Relaxed structures: R-3m Ba3Nb2O8(0001) on P-6m2 InSe(0001)

3 cells of Ba3Nb2O8(0001) on 7 of InSe(0001), with [01-10] along [5-4-10]; the film is strained by +2.4% and +2.4% in the plane and −1.5% along its normal. The learned potential PET-MAD placed the film on the substrate, for up to three pairs of terminations. DFT then relaxed up to 6 Å on each side of the interface, with the rest of the substrate held and the rest of the film rigid, and the same atoms of each slab alone.

The interface (27 Ba, 56 In, 18 Nb, 72 O and 56 Se atoms), relaxed in r2SCAN+rVV10:
229
Lattice="-2.013 10.4598 0 -8.0519 -6.9732 0 0 0 67.2" pbc="T T F"
Se -8.047 -6.966 6.997
Se -6.034 -3.48 6.997
Se -8.047 0.007 6.997
Se -4.021 0.007 6.997
Se -6.034 3.493 6.997
Se -2.008 3.493 6.997
Se -4.021 6.98 6.997
In -8.047 -4.643 8.269
In -6.034 -1.156 8.269
In -2.008 -1.156 8.269
In -8.047 2.331 8.269
In -4.021 2.331 8.269
In -6.034 5.817 8.269
In -2.008 5.817 8.269
In -8.052 -4.649 11.058
In -6.039 -1.162 11.058
In -2.013 -1.162 11.058
In -8.052 2.324 11.058
In -4.026 2.324 11.058
In -6.039 5.811 11.058
In -2.013 5.811 11.058
Se -6.039 -3.487 12.326
Se -8.052 0 12.326
Se -4.026 0 12.326
Se 0 0 12.326
Se -6.039 3.487 12.326
Se -2.013 3.487 12.326
Se -4.026 6.973 12.326
Se -8.052 -2.324 15.447
Se -4.026 -2.324 15.447
Se -6.039 1.162 15.447
Se -2.013 1.162 15.447
Se -8.052 4.649 15.447
Se -4.026 4.649 15.447
Se -2.013 8.135 15.447
In -6.039 -3.487 16.716
In -8.052 0 16.716
In -4.026 0 16.716
In 0 0 16.716
In -6.039 3.487 16.716
In -2.013 3.487 16.716
In -4.026 6.973 16.716
In -6.039 -3.487 19.503
In -8.052 0 19.503
In -4.026 0 19.503
In 0 0 19.503
In -6.039 3.487 19.503
In -2.013 3.487 19.503
In -4.026 6.973 19.503
Se -8.052 -2.324 20.771
Se -4.026 -2.324 20.771
Se -6.039 1.162 20.771
Se -2.013 1.162 20.771
Se -8.052 4.649 20.771
Se -4.026 4.649 20.771
Se -2.013 8.135 20.771
Se -6.039 -3.487 23.893
Se -8.052 0 23.893
Se -4.026 0 23.893
Se 0 0 23.893
Se -6.039 3.487 23.893
Se -2.013 3.487 23.893
Se -4.026 6.973 23.893
In -8.052 -4.649 25.161
In -6.039 -1.162 25.161
In -2.013 -1.162 25.161
In -8.052 2.324 25.161
In -4.026 2.324 25.161
In -6.039 5.811 25.161
In -2.013 5.811 25.161
In -8.052 -4.649 27.949
In -6.039 -1.162 27.949
In -2.013 -1.162 27.949
In -8.052 2.324 27.949
In -4.026 2.324 27.949
In -6.039 5.811 27.949
In -2.013 5.811 27.949
Se -6.039 -3.487 29.216
Se -8.052 0 29.216
Se -4.026 0 29.216
Se 0 0 29.216
Se -6.039 3.487 29.216
Se -2.013 3.487 29.216
Se -4.026 6.973 29.216
Se -8.052 -2.324 32.338
Se -4.026 -2.324 32.338
Se -6.039 1.162 32.338
Se -2.013 1.162 32.338
Se -8.052 4.649 32.338
Se -4.026 4.649 32.338
Se -2.013 8.135 32.338
In -6.045 -3.486 33.6
In -8.052 0 33.624
In -4.026 0.007 33.605
In -0.004 -0.002 33.603
In -6.04 3.481 33.601
In -2.008 3.484 33.602
In -4.021 6.976 33.593
In -6.079 -3.462 36.386
In -8.053 0.005 36.43
In -4.018 0.048 36.395
In -0.036 -0.012 36.389
In -6.058 3.441 36.388
In -1.982 3.458 36.391
In -3.971 6.988 36.373
Se -4.012 -2.329 37.574
Se -4.034 4.644 37.588
Se -8.057 4.658 37.608
Se -8.062 -2.32 37.711
Se -6.038 1.154 37.719
Se -2.009 1.162 37.716
Se -2.01 8.145 37.71
Ba -4.777 -1.252 40.8
Ba -8.758 3.25 40.782
Ba -2.625 4.471 40.804
O -5.407 -3.826 41.095
O -9.509 0.69 41.12
O -3.449 1.908 41.12
O -2.175 -0.799 41.347
O -6.239 3.868 41.321
O -8.13 -1.952 41.434
O -0.433 1.702 41.453
O -4.413 6.301 41.481
O -6.519 0.62 41.554
Nb -2.073 0.959 41.919
Nb -6.091 5.625 41.893
Nb -8.134 -0.185 41.988
O -4.933 -1.499 43.182
O -8.969 3.165 43.176
O -2.936 4.279 43.182
Ba -7.203 -3.737 43.358
Ba -5.216 2.171 43.36
Ba -3.255 7.923 43.375
O -2.427 0.995 43.73
O -6.465 5.654 43.707
O -8.576 -0.119 43.775
Nb -4.777 -1.409 45.008
Nb -8.805 3.235 45.005
Nb -2.761 4.399 45.007
O -7.066 -5.476 45.58
O -6.147 -2.517 45.582
O -3.132 -2.043 45.575
O -5.053 0.335 45.58
O -7.158 2.605 45.575
O -4.134 3.294 45.582
O -1.119 3.768 45.575
O -3.04 6.146 45.58
O -2.121 9.105 45.582
Ba -8.133 -0.241 46.293
Ba -2.094 0.921 46.293
Ba -6.12 5.57 46.293
Ba -7.464 -3.728 47.618
Ba -5.451 2.083 47.618
Ba -3.438 7.894 47.618
O -4.516 -3.152 48.336
O -6.42 -0.765 48.328
O -3.395 -0.311 48.331
O -0.381 0.397 48.328
O -8.542 1.497 48.336
O -2.503 2.659 48.336
O -7.421 4.337 48.331
O -4.407 5.045 48.328
O -1.382 5.5 48.331
Nb -4.778 -1.407 48.923
Nb -8.804 3.242 48.923
Nb -2.765 4.404 48.923
O -7.47 -3.731 50.165
O -5.457 2.08 50.165
O -3.444 7.891 50.165
Ba -8.129 -0.246 50.46
Ba -2.09 0.916 50.46
Ba -6.116 5.565 50.46
O -4.783 -1.403 50.755
O -8.809 3.245 50.755
O -2.77 4.407 50.755
Nb -7.463 -3.732 51.997
Nb -5.449 2.079 51.997
Nb -3.436 7.89 51.997
O -5.816 -4.368 52.584
O -7.737 -1.99 52.59
O -1.698 -0.827 52.59
O -6.818 0.969 52.592
O -3.803 1.443 52.584
O -0.779 2.132 52.592
O -5.724 3.821 52.59
O -4.805 6.78 52.592
O -1.79 7.254 52.584
Ba -4.778 -1.404 53.303
Ba -8.804 3.245 53.303
Ba -2.765 4.407 53.303
Ba -8.135 -0.241 54.628
Ba -2.096 0.921 54.628
Ba -6.122 5.57 54.628
O -7.2 -5.477 55.346
O -6.079 -2.636 55.34
O -3.065 -1.928 55.338
O -5.187 0.334 55.346
O -7.091 2.721 55.338
O -4.066 3.175 55.34
O -1.052 3.883 55.338
O -3.174 6.145 55.346
O -2.053 8.986 55.34
Nb -7.462 -3.731 55.917
Nb -5.449 2.08 55.917
Nb -3.436 7.891 55.917
O -8.14 -0.242 57.143
O -2.101 0.92 57.143
O -6.127 5.569 57.143
Ba -4.77 -1.409 57.57
Ba -8.796 3.24 57.57
Ba -2.757 4.402 57.57
O -7.469 -3.729 57.754
O -5.456 2.082 57.754
O -3.443 7.893 57.754
Nb -8.132 -0.243 58.982
Nb -2.093 0.919 58.982
Nb -6.119 5.568 58.982
O -3.956 -3.145 59.581
O -6.691 -1.247 59.572
O -0.652 -0.085 59.572
O -3.681 0.174 59.581
O -7.982 1.504 59.581
O -1.943 2.666 59.581
O -4.678 4.564 59.572
O -7.707 4.823 59.581
O -1.668 5.985 59.581
Ba -7.455 -3.732 60.162
Ba -5.442 2.079 60.162
Ba -3.429 7.89 60.162

The strained slab of R-3m Ba3Nb2O8(0001) alone (27 Ba, 18 Nb and 72 O atoms), relaxed in r2SCAN+rVV10:
117
Lattice="-2.013 10.4598 0 -8.0519 -6.9732 0 0 0 33.6" pbc="T T F"
Ba -4.742 -1.335 7.116
Ba -8.765 3.311 7.114
Ba -2.729 4.473 7.116
O -5.469 -3.877 7.473
O -9.496 0.771 7.471
O -3.458 1.931 7.474
O -8.254 -1.955 7.728
O -2.213 -0.794 7.724
O -6.237 3.857 7.724
O -6.492 0.528 7.826
O -0.452 1.69 7.816
O -4.477 6.339 7.825
Nb -8.143 -0.191 8.282
Nb -2.1 0.97 8.279
Nb -6.127 5.621 8.281
O -4.94 -1.481 9.507
O -8.97 3.17 9.507
O -2.931 4.327 9.507
Ba -7.274 -3.708 9.707
Ba -5.259 2.108 9.706
Ba -3.248 7.92 9.707
O -8.512 -0.123 10.088
O -2.46 1.037 10.086
O -6.495 5.685 10.087
Nb -4.795 -1.408 11.336
Nb -8.821 3.24 11.336
Nb -2.782 4.403 11.336
O -7.085 -5.473 11.912
O -6.166 -2.514 11.914
O -3.151 -2.04 11.907
O -5.072 0.338 11.912
O -7.177 2.609 11.907
O -4.153 3.297 11.914
O -1.138 3.771 11.907
O -3.059 6.149 11.912
O -2.14 9.108 11.914
Ba -8.152 -0.238 12.625
Ba -2.113 0.924 12.625
Ba -6.139 5.573 12.625
Ba -7.483 -3.724 13.951
Ba -5.47 2.086 13.951
Ba -3.457 7.897 13.951
O -4.535 -3.149 14.669
O -6.439 -0.762 14.661
O -3.414 -0.308 14.663
O -0.4 0.4 14.661
O -8.561 1.5 14.669
O -2.522 2.662 14.669
O -7.44 4.341 14.663
O -4.426 5.049 14.661
O -1.401 5.503 14.663
Nb -4.797 -1.403 15.255
Nb -8.823 3.245 15.255
Nb -2.784 4.408 15.255
O -7.489 -3.727 16.498
O -5.476 2.084 16.498
O -3.463 7.895 16.498
Ba -8.148 -0.242 16.793
Ba -2.108 0.92 16.793
Ba -6.135 5.569 16.793
O -4.802 -1.4 17.087
O -8.828 3.249 17.087
O -2.789 4.411 17.087
Nb -7.481 -3.728 18.329
Nb -5.468 2.083 18.329
Nb -3.455 7.894 18.329
O -5.835 -4.364 18.917
O -7.756 -1.986 18.922
O -1.717 -0.824 18.922
O -6.837 0.973 18.924
O -3.822 1.447 18.917
O -0.798 2.135 18.924
O -5.743 3.825 18.922
O -4.824 6.784 18.924
O -1.809 7.258 18.917
Ba -4.797 -1.4 19.635
Ba -8.822 3.249 19.635
Ba -2.784 4.411 19.635
Ba -8.154 -0.238 20.961
Ba -2.115 0.924 20.961
Ba -6.141 5.573 20.961
O -7.219 -5.473 21.679
O -6.098 -2.632 21.673
O -3.084 -1.924 21.67
O -5.206 0.338 21.679
O -7.11 2.725 21.67
O -4.085 3.179 21.673
O -1.071 3.887 21.67
O -3.193 6.149 21.679
O -2.072 8.99 21.673
Nb -7.481 -3.728 22.249
Nb -5.468 2.083 22.249
Nb -3.455 7.894 22.249
O -8.159 -0.238 23.476
O -2.12 0.924 23.476
O -6.146 5.573 23.476
Ba -4.788 -1.406 23.902
Ba -8.814 3.243 23.902
Ba -2.776 4.405 23.902
O -7.488 -3.725 24.086
O -5.475 2.086 24.086
O -3.462 7.897 24.086
Nb -8.151 -0.239 25.315
Nb -2.112 0.923 25.315
Nb -6.138 5.572 25.315
O -3.975 -3.141 25.914
O -6.709 -1.243 25.904
O -0.67 -0.081 25.904
O -3.7 0.178 25.913
O -8.001 1.508 25.914
O -1.962 2.67 25.914
O -4.696 4.567 25.904
O -7.726 4.827 25.913
O -1.687 5.989 25.913
Ba -7.474 -3.728 26.494
Ba -5.461 2.083 26.494
Ba -3.448 7.894 26.494
